Relaxed surfaces of BeCuSe2Tl (Cmme)

Miller indices refer to the conventional cell with roughly a = 5.4 Å, b = 13.7 Å, c = 5.5 Å. A slab's termination, or an adsorbate's site, needn't be the most stable one. Unless it was free, the lattice is the bulk crystal's, which may come from another functional.

A (010) slab (4 Be, 4 Cu, 8 Se and 4 Tl atoms), relaxed in r2SCAN+rVV10:
20
Lattice="5.4556 0 0 0 5.4402 0 0 0 28.048" pbc="T T F"
Tl 3.848 0 7.642
Se 1.139 0 9.231
Se 4.26 2.72 9.211
Be 0.017 1.383 10.614
Cu 2.725 1.365 10.575
Be 0.017 4.057 10.614
Cu 2.725 4.075 10.575
Se 4.273 0 11.961
Se 1.19 2.72 11.998
Tl 1.424 0 14.029
Tl 4.032 2.72 14.019
Se 4.266 0 16.05
Se 1.183 2.72 16.087
Be 5.438 1.337 17.434
Be 5.438 4.103 17.434
Cu 2.731 1.355 17.473
Cu 2.731 4.086 17.473
Se 1.195 0 18.837
Se 4.317 2.72 18.817
Tl 1.608 2.72 20.406

A (010) slab (6 Be, 6 Cu, 12 Se and 6 Tl atoms), relaxed in r2SCAN+rVV10 with the first 12 atoms held:
30
Lattice="5.4556 0 0 0 5.4402 0 0 0 34.8721" pbc="T T F"
Tl 1.433 0 14.024
Tl 4.023 2.72 14.024
Se 4.274 0 16.06
Se 1.181 2.72 16.06
Be 0 1.36 17.436
Cu 2.728 1.36 17.436
Be 0 4.08 17.436
Cu 2.728 4.08 17.436
Se 1.181 0 18.812
Se 4.274 2.72 18.812
Tl 4.023 0 20.848
Tl 1.433 2.72 20.848
Tl 3.848 0 7.642
Se 1.139 0 9.231
Se 4.26 2.72 9.211
Be 0.017 1.383 10.614
Cu 2.725 1.365 10.575
Be 0.017 4.057 10.614
Cu 2.725 4.075 10.575
Se 4.273 0 11.961
Se 1.19 2.72 11.998
Se 1.183 0 22.911
Se 4.266 2.72 22.874
Cu 2.731 1.365 24.297
Be 5.438 1.383 24.258
Cu 2.731 4.075 24.297
Be 5.438 4.057 24.258
Se 4.317 0 25.641
Se 1.195 2.72 25.661
Tl 1.608 0 27.23
